Relaxed structures: amorphous Ga7Ge5Te88

A learned potential made each cell by melting and quenching, and DFT then relaxed it at 0 K.

A cell of the glass, with its volume free (Ga8Ge5Te91), relaxed in r2SCAN+rVV10:
104
Lattice="15.5867 0 0 0 15.5867 0 0 0 15.5867" pbc="T T T"
Te 10.297 13.082 0.098
Te 9.478 8.862 0.243
Te 3.611 14.577 0.331
Te 10.498 3.995 0.581
Ge 14.666 1.168 0.743
Te 14.071 11.118 0.864
Te 6.828 8.591 1.13
Te 0.657 5.054 1.535
Te 8.154 5.076 1.455
Te 8.062 0.655 1.606
Te 4.634 3.379 1.88
Te 5.38 12.868 2.03
Te 15.28 14.57 2.088
Te 11.825 12.189 2.258
Te 14.323 7.046 2.447
Te 2.938 11.321 2.472
Ge 7.136 2.867 2.571
Te 2.154 15.581 2.606
Te 14.769 2.963 2.689
Te 12.132 5.073 2.75
Te 10.337 7.339 2.951
Te 4.062 7.059 3.237
Te 0.707 9.195 3.214
Te 6.868 10.463 3.376
Te 11.517 1.503 3.548
Ga 9.313 0.047 3.849
Ge 4.392 9.615 3.822
Te 12.4 9.125 3.983
Te 9.388 13.062 4.387
Te 6.507 6.854 4.738
Te 7.656 3.337 5.114
Te 4.229 2.641 5.335
Te 1.623 7.405 5.277
Te 14.792 10.89 5.313
Te 1.693 1.527 5.747
Te 11.863 13.891 5.71
Ge 12.695 1.989 5.801
Te 7.846 0.696 5.875
Te 1.728 13.094 6.038
Te 4.287 14.149 6.039
Te 14.377 15.551 6.04
Te 13.881 4.331 6.053
Te 9.04 7.904 6.173
Te 3.558 9.786 6.341
Ga 12.62 8.045 6.364
Te 11.003 6.041 6.841
Te 5.654 11.791 6.786
Ga 0.483 3.368 7.175
Te 15.019 7.494 7.249
Te 5.295 7.146 7.357
Te 11.336 10.263 7.357
Te 10.929 2.015 7.753
Ga 4.063 3.489 7.764
Te 13.776 11.736 7.863
Ga 11.02 14.887 8.023
Te 6.477 4.576 8.144
Te 2.114 5.177 8.111
Te 8.733 13.659 8.533
Te 7.816 8.62 8.597
Ga 14.708 15.386 8.638
Te 0.972 13.462 8.697
Te 6.017 15.422 9.235
Te 3.544 1.295 9.284
Te 15.303 2.221 9.464
Te 14.897 9.623 9.52
Ga 12.69 2.754 9.625
Te 5.247 11.886 9.642
Te 7.703 1.925 9.836
Te 10.353 9.476 9.822
Te 2.893 10.489 9.854
Te 12.674 14.458 10.007
Te 12.462 5.34 10.281
Te 3.949 7.942 10.291
Te 9.465 5.401 10.419
Te 6.428 5.519 10.856
Te 9.282 12.672 11.088
Ga 6.231 2.993 11.721
Te 6.175 9.159 11.84
Te 14.708 11.355 11.839
Te 12.035 1.602 11.852
Te 3.737 2.225 11.91
Te 15.227 7.541 12.041
Te 2.084 13.774 12.483
Ge 12.077 4.121 12.626
Te 15.509 15.475 12.688
Te 12.207 10.696 12.834
Te 8.595 14.736 12.839
Te 0.244 5 12.86
Te 9.754 5.211 13.226
Te 6.084 13.716 13.336
Te 8.634 10.191 13.37
Te 1.221 9.355 13.634
Te 6.406 7.035 13.743
Te 3.865 5.956 13.891
Te 7.345 3.034 14.054
Te 12.437 14.004 14.231
Te 0.89 1.745 14.495
Te 13.655 4.875 14.561
Te 2.069 12.395 14.875
Te 12.89 9.089 15.03
Te 4.947 1.987 15.107
Te 6.734 11.719 15.151
Te 12.26 0.914 15.435
Te 2.446 7.685 15.482

A cell of the glass, with its volume free (Ga6Ge5Te87), relaxed in r2SCAN+rVV10:
98
Lattice="15.1027 0 0 0 15.1027 0 0 0 15.1027" pbc="T T T"
Te 14.483 7.539 0.048
Te 8.784 9.628 0.103
Te 6.243 11.093 0.115
Te 4.743 14.71 0.123
Te 13.804 13.407 0.158
Te 15.099 3.587 0.349
Te 2.091 13.905 0.311
Te 4.496 8.964 0.487
Te 8.799 14.211 1.032
Te 12.879 5.444 1.076
Te 6.771 5.856 1.195
Te 2.199 6.109 1.336
Te 10.27 3.082 1.385
Te 1.063 10.014 1.587
Te 12.375 11.459 1.559
Te 10.699 7.458 1.707
Ga 9.149 5.37 2.184
Te 7.451 1.751 2.263
Te 3.507 3.691 2.398
Te 2.575 12.274 2.494
Te 0.852 1.963 2.603
Te 13.597 0.338 2.889
Te 4.83 0.659 2.851
Te 6.789 12.609 2.867
Te 10.601 13.841 3.128
Te 8.097 8.757 3.389
Te 5.561 10.131 3.794
Te 14.007 11.703 3.789
Te 0.45 5.601 4.132
Te 6.629 3.505 4.347
Te 12.904 8.631 4.353
Te 9.663 10.71 4.557
Te 12.451 2.156 4.774
Ge 2.905 4.891 4.766
Te 9.016 4.88 4.8
Te 9.85 0.686 4.97
Te 4.758 6.708 5.087
Te 11.896 6.141 5.196
Te 1.699 9.715 5.196
Te 1.05 14.8 5.409
Ge 0.002 7.802 5.463
Te 7.41 13.691 5.459
Te 5.475 0.53 5.946
Te 12.342 12.574 5.944
Ge 0.338 2.304 5.958
Ga 3.633 8.572 6.552
Te 5.356 10.612 6.638
Te 2.842 3.109 6.7
Te 3.324 13.706 6.659
Te 10.083 9.245 7.224
Te 13.06 10.23 7.394
Te 11.809 1.897 7.567
Te 7.298 8.274 7.669
Ge 12.6 5.564 7.786
Te 5.558 4.824 8.043
Te 14.747 7.222 7.979
Te 1.254 11.807 8.238
Te 14.355 2.351 8.6
Te 8.49 5.814 8.663
Te 0.009 14.52 8.707
Te 8.149 1.385 8.849
Te 8.535 11.475 8.766
Te 10.652 13.32 8.787
Te 3.028 8.158 9.123
Te 3.853 1.177 9.344
Te 10.987 7.257 9.289
Ga 6.009 2.706 9.542
Te 6.401 13.254 9.57
Te 4.733 10.496 9.732
Te 10.075 3.023 9.959
Te 12.245 11.379 10.014
Te 2.058 4.294 10.15
Ge 4.239 5.89 10.193
Te 2.478 11.992 10.699
Te 13.394 5.896 11.116
Ga 7.939 5.869 11.287
Te 13.819 8.639 11.329
Te 14.891 13.881 11.466
Te 6.199 3.934 11.925
Te 3.88 0.386 11.97
Te 6.655 7.994 12.105
Te 0.921 5.591 12.341
Te 6.931 13.315 12.29
Te 11.834 2.191 12.443
Te 9.322 10.141 12.432
Te 9.354 14.605 12.412
Te 1.221 0.869 12.721
Te 11.067 12.282 12.937
Te 9.858 5.881 13.107
Te 3.183 8.988 13.228
Te 7.69 2.018 13.307
Te 12.42 8.866 13.694
Ga 9.904 3.337 13.895
Te 3.547 5.498 13.998
Te 0.939 10.539 14.028
Ga 7.793 7.17 14.34
Te 3.738 2.791 14.469
Te 13.419 1.387 14.704

A cell of the glass, with its volume free (Ga8Ge5Te90), relaxed in r2SCAN+rVV10:
103
Lattice="15.4108 0 0 0 15.4108 0 0 0 15.4108" pbc="T T T"
Te 8.58 1.6 0.133
Ga 0.385 11.724 0.142
Ge 11.599 8.388 0.196
Te 12.931 4.318 0.26
Te 6.78 10.897 0.464
Te 0.427 14.302 0.59
Te 14.144 7.996 0.803
Te 2.952 11.797 0.892
Te 11.081 10.747 1.303
Te 10.447 6.353 1.448
Te 4.442 9.498 1.453
Te 0.69 5 1.729
Te 8.817 14.716 1.802
Te 8.464 8.166 2.244
Te 14.447 10.726 2.249
Te 6.361 6.314 2.298
Te 11.856 15.278 2.479
Te 1.785 2.618 2.576
Te 14.095 1.65 2.845
Te 9.803 3.358 2.777
Te 4.497 3.39 3.013
Te 6.994 12.276 2.974
Te 15.207 13.435 3.248
Ga 2.44 12.883 3.333
Te 3.7 15.173 3.403
Te 1.217 9.214 3.453
Te 7.8 1.274 3.772
Te 13.747 5.701 4.03
Te 10.309 12.452 4.73
Te 6.286 10.201 4.75
Te 3.075 6.889 4.977
Te 12.647 8.09 5.13
Te 5.939 14.772 5.161
Te 10.581 4.008 5.333
Te 11.228 14.994 5.325
Te 9.037 6.863 5.394
Te 2.587 11.369 5.441
Te 13.768 1.725 5.633
Te 4.073 4.226 5.569
Ga 14.988 9.159 5.565
Te 15.03 4.215 5.984
Te 14.455 11.656 6.239
Te 8.023 3.135 6.37
Te 8.436 9.509 6.355
Te 5.049 7.92 6.584
Te 11.794 10.904 6.589
Te 1.313 15.282 6.768
Te 5.29 1.746 7.329
Te 3.451 13.405 7.295
Te 0.954 7.804 7.44
Te 8.29 14.454 7.602
Ga 9.184 1.48 8.133
Te 8.574 6.094 8.08
Te 12.71 5.833 8.172
Ge 3.439 9.288 8.267
Te 11.779 1.51 8.44
Te 2.753 4.936 8.571
Te 5.465 11.021 8.813
Te 10.725 7.559 9.115
Te 1.461 11.543 9.058
Te 0.105 15.274 9.254
Te 6.205 14.951 9.392
Te 5.034 3.589 9.466
Te 13.129 13.175 9.518
Ga 11.896 3.84 9.637
Te 0.121 9.173 9.776
Te 12.435 10.507 10.107
Te 8.061 2.124 10.494
Te 0.523 2.487 10.478
Ge 3.794 8.061 10.524
Ga 3.6 11.65 10.628
Te 9.806 11.632 10.624
Te 9.532 4.509 10.719
Te 5.998 6.743 10.952
Te 7.776 8.925 11.008
Te 2.188 6.041 11.107
Te 6.91 12.827 11.355
Te 10.4 0.284 11.643
Te 13.346 2.999 11.853
Te 3.958 13.846 11.972
Te 13.875 7.034 12.128
Te 12.767 14.09 12.247
Te 3.811 9.805 12.498
Te 1.243 14.306 12.669
Ge 11.43 11.463 12.786
Te 1.756 1.576 12.902
Te 11.098 8.195 13.016
Te 5.026 2.624 13.08
Te 14.991 11.031 13.234
Te 7.712 14.621 13.371
Ga 14.337 4.886 13.54
Te 10.966 4.08 13.614
Te 8.302 8.724 13.692
Ga 15.174 8.527 13.819
Te 7.085 4.303 13.912
Te 2.238 7.586 13.935
Ge 10.707 1.454 14.03
Te 1.484 4.81 14.383
Te 9.585 12.354 14.916
Te 12.828 0.362 15.026
Te 5.528 6.299 15.093
Te 5.685 14.11 15.28
Te 4.375 1.242 15.387

A cell of the glass, with its volume free (Ga6Ge5Te86), relaxed in r2SCAN+rVV10:
97
Lattice="15.1747 0 0 0 15.1747 0 0 0 15.1747" pbc="T T T"
Te 0.956 3.227 0.22
Te 0.066 6.115 0.295
Te 11.978 7.489 0.677
Ga 9.173 10.464 0.922
Te 6.075 14.665 0.906
Te 5.506 3.534 1.036
Te 8.15 2.685 1.161
Te 6.648 11.127 1.345
Te 2.581 6.118 1.604
Te 3.584 8.662 1.639
Te 10.624 12.475 1.839
Te 8.926 5.217 1.942
Te 0.157 14.634 1.954
Te 3.433 14.589 1.968
Te 11.887 3.33 2.23
Te 1.406 11.893 2.28
Te 14.316 9.991 2.361
Te 14.605 2.344 2.452
Te 9.572 8.421 2.659
Te 7.676 12.591 3.499
Te 14.919 6.158 4.055
Te 10.323 0.016 4.266
Te 2.79 3.025 4.292
Te 5.181 5.777 4.34
Te 13.756 13.825 4.293
Te 6.165 1.534 4.448
Te 11.304 10.319 4.493
Te 7.518 8.677 4.637
Te 11.899 2.246 4.795
Ge 0.417 11.985 4.806
Te 5.266 13.125 4.805
Te 3.823 10.743 5.013
Te 0.229 9.329 5.103
Te 2.15 0.595 5.407
Te 12.618 5.852 5.558
Ga 6.323 3.834 5.683
Te 8.906 4.447 5.771
Te 1.343 4.727 5.941
Te 8.142 0.369 5.987
Ge 9.314 9.772 6.135
Te 3.795 7.011 6.433
Te 12.527 12.093 6.414
Te 2.243 12.503 6.737
Te 5.109 9.394 7.335
Te 8.381 11.856 7.342
Te 12.881 0.242 7.596
Te 13.546 9.314 7.602
Ge 3.092 0.916 7.837
Te 9.269 2.599 7.835
Te 13.869 6.537 7.931
Te 10.138 7.964 7.871
Te 7.803 6.48 7.977
Te 5.841 3.509 8.311
Te 13.849 2.782 8.353
Ga 10.684 12.436 8.358
Te 3.037 3.484 8.462
Te 5.564 0.277 8.556
Te 4.968 12.674 8.926
Te 1.189 14.632 8.916
Te 10.797 14.922 9.35
Te 2.084 7.139 9.601
Te 10.206 4.674 9.806
Te 6.498 8.25 9.805
Te 11.633 10.436 9.845
Te 1.975 9.867 10.048
Te 12.683 3.53 10.706
Te 7.046 12.077 10.71
Te 4.576 6.427 10.935
Te 13.62 12.197 10.998
Te 2.596 13.341 11.086
Ga 15.03 10.04 11.649
Te 14.25 0.811 11.797
Te 2.644 2.203 11.899
Te 13.304 8.046 11.871
Te 8.592 0.993 12.101
Te 5.834 1.527 12.051
Ga 9.124 3.55 12.061
Te 4.071 9.258 12.616
Te 6.976 4.877 12.727
Te 0.657 6.233 12.689
Te 0.408 13.75 12.894
Te 11.149 13.227 13.018
Te 3.022 4.645 13.121
Te 8.453 7.287 13.054
Te 6.356 12.902 13.261
Te 9.725 10.211 13.515
Te 11.14 4.003 13.744
Te 3.747 11.873 13.688
Te 12.446 0.419 13.809
Ga 12.155 9.261 13.917
Te 0.869 10.19 14.069
Te 2.601 0.769 14.502
Ge 5.155 1.486 14.632
Ge 10.018 6.075 14.818
Te 5.567 8.29 14.861
Te 13.601 11.269 14.929
Te 9.53 14.209 15.084

A cell of the glass, with its volume free (Ga8Ge5Te90), relaxed in r2SCAN+rVV10:
103
Lattice="15.4096 0 0 0 15.4096 0 0 0 15.4096" pbc="T T T"
Ga 7.369 3.279 0.141
Ge 14.787 0.16 0.499
Te 5.473 5.072 0.564
Te 13.33 7.497 0.638
Te 1.703 11.338 0.713
Ge 14.483 4.872 0.881
Ga 7.134 7.066 1.118
Te 5.799 11.352 1.212
Te 8.553 12.326 1.211
Te 2.073 8.483 1.304
Te 0.28 2.361 1.611
Te 4.127 1.341 1.839
Te 9.493 6.185 1.841
Te 11.118 14.339 1.884
Te 1.528 5.446 2.026
Te 8.205 0.198 2.273
Te 8.776 3.004 2.328
Te 14.172 13.89 2.384
Te 1.652 13.775 2.997
Te 6.368 8.091 3.46
Te 11.113 10.682 3.507
Te 5.091 12.778 3.636
Te 5.603 0.168 3.831
Ge 1.295 8.78 3.793
Te 14.71 10.454 3.933
Te 8.582 11.652 4.031
Te 4.816 5.832 4.24
Te 0.345 6.415 4.333
Te 11.433 7.997 4.454
Te 2.249 0.494 4.707
Te 10.866 14.513 4.656
Te 14.507 1.324 4.875
Te 11.749 1.79 4.89
Te 12.235 4.991 5.242
Te 3.093 9.667 5.464
Te 0.475 12.335 5.606
Te 8.708 3.366 5.675
Te 2.815 3.822 5.929
Te 8.513 7.727 5.907
Te 5.728 3.448 5.954
Ga 4.046 7.379 6.238
Te 8.303 0.05 6.289
Ga 12.18 8.656 6.903
Te 8.634 11.027 7.066
Te 11.752 11.23 7.127
Te 4.869 13.85 7.16
Te 1.994 14.755 7.369
Te 14.58 0.488 7.53
Te 13.903 5.134 7.539
Ga 11.176 5.082 7.65
Te 14.593 7.921 7.622
Te 6.23 7.972 7.708
Te 2.646 5.82 7.825
Te 5.876 10.923 7.752
Te 5.917 0.973 7.889
Te 15.107 11.072 8.091
Te 9.08 13.608 8.136
Te 9.582 3.226 8.338
Te 10.266 7.436 8.299
Te 2.158 10.684 9.261
Te 3.271 2.321 9.489
Te 0.465 2.64 9.812
Te 13.648 13.779 9.868
Te 11.35 11.454 10.008
Te 5.612 4.642 10.178
Te 1.619 13.218 10.445
Te 11.63 0.174 10.482
Te 9.047 9.809 10.493
Te 7.273 0.499 10.784
Te 12.743 2.697 10.843
Te 7.147 11.698 10.889
Te 7.54 6.357 11.25
Te 4.268 13.816 11.199
Te 2.443 7.412 11.347
Te 4.582 9.35 11.264
Te 0.144 4.955 11.424
Te 12.364 6.77 11.48
Ga 3.266 0.806 11.614
Te 13.905 9.506 11.635
Ge 6.459 2.808 11.839
Te 0.777 0.386 12.279
Te 14.342 12.168 12.844
Ga 5.882 7.612 12.872
Te 10.337 7.483 13.122
Te 8.689 3.39 13.213
Te 0.512 8.392 13.225
Te 8.73 0.268 13.284
Te 11.133 12.368 13.26
Ga 13.35 2.615 13.433
Te 4.428 2.219 13.492
Te 8.222 12.62 13.486
Te 3.881 6.13 13.7
Te 3.044 10.607 13.66
Te 0.344 3.693 14.057
Te 12.86 0.156 14.197
Te 4.866 12.697 14.176
Te 7.264 8.904 14.682
Te 11.471 9.95 14.693
Te 1.5 14.568 14.736
Te 11.6 3.566 15.142
Ge 11.258 6.156 15.293
Te 14.278 10.791 15.316
Te 6.285 0.76 15.367

A cell of the glass, with its volume free (Ga6Ge5Te86), relaxed in r2SCAN+rVV10:
97
Lattice="15.149 0 0 0 15.149 0 0 0 15.149" pbc="T T T"
Te 3.714 9.047 0.01
Te 7.105 11.242 0.051
Te 9.135 7.087 0.209
Te 1.06 12.262 0.159
Te 10.521 4.56 0.315
Te 4.483 5.709 0.302
Te 4.535 12.332 0.338
Te 13.063 2.021 0.629
Te 0.975 4.68 0.662
Te 9.724 13.761 0.735
Te 4.24 3.082 1.072
Te 10.584 9.336 1.202
Te 5.588 14.887 1.271
Te 12.134 12.553 1.468
Te 6.903 2.547 1.688
Te 14.761 8.099 1.702
Te 12.221 6.036 1.948
Te 6.146 9.126 1.882
Ge 13.957 4.076 1.963
Te 1.886 9.602 2.179
Te 9.926 0.872 2.438
Te 0.469 13.959 2.46
Te 4.938 6.607 2.925
Te 7.55 4.84 3.413
Te 8.892 8.925 3.449
Te 7.899 12.359 3.544
Ga 4.481 14.812 3.683
Te 2.272 1.285 3.816
Te 11.97 12.627 4.213
Te 3.553 4.073 4.317
Ga 8.572 14.794 4.284
Te 9.807 3.374 4.452
Te 14.153 3.402 4.475
Te 4.091 12.408 4.546
Ga 1.506 12.563 4.497
Te 12.932 0.133 4.731
Te 6.409 1.134 4.893
Te 0.802 5.487 5.034
Te 0.325 10.276 5.125
Te 10.974 9.62 5.213
Te 6.577 9.306 5.796
Te 11.873 5.614 5.924
Te 2.87 7.809 6.043
Te 7.777 11.782 6.249
Ga 1.862 1.111 6.447
Te 14.003 7.314 6.393
Te 7.937 6.715 6.453
Te 4.418 5.522 6.657
Te 9.576 14.6 6.719
Ge 10.405 7.645 6.821
Te 1.253 13.749 6.928
Te 8.537 3.692 7.033
Ge 13.832 14.316 6.967
Te 6.886 0.176 7.528
Te 12.446 12.199 7.54
Te 0.096 2.703 7.609
Te 4.077 1.811 7.686
Te 14.724 10.59 7.811
Te 10.928 2.247 8.041
Te 1.906 8.295 8.645
Te 13.665 0.864 8.967
Te 15.047 6.399 9.027
Te 12.052 4.602 9.122
Te 11.234 8.653 9.115
Te 6.108 7.014 9.156
Te 4.559 10.786 9.392
Te 8.838 12.305 9.495
Te 6.64 4.309 9.559
Te 4.545 13.535 9.605
Te 3.053 1.603 10.271
Te 8.88 9.482 10.473
Te 7.753 14.532 10.686
Te 3.707 4.269 10.849
Te 0.825 12.904 10.956
Te 11.897 13.52 11.29
Te 9.89 1.106 11.387
Te 4.471 7.438 11.388
Te 9.334 5.784 11.456
Te 13.707 11.393 11.459
Te 1.153 5.449 11.792
Te 14.793 3.077 11.851
Te 12.065 4.114 11.878
Ge 4.173 10.807 11.986
Te 4.541 13.321 12.615
Te 10.348 10.046 12.73
Te 6.555 2.739 12.784
Te 6.097 9.249 13.023
Te 1.893 9.887 13.015
Te 13.196 6.952 13.108
Ga 10.62 7.415 13.099
Te 13.209 15.062 13.212
Ge 0.524 14.045 13.335
Te 7.254 5.341 13.361
Te 2.092 0.916 13.879
Te 8.756 1.522 13.945
Ga 0.151 2.601 14.471
Te 13.825 9.329 14.488
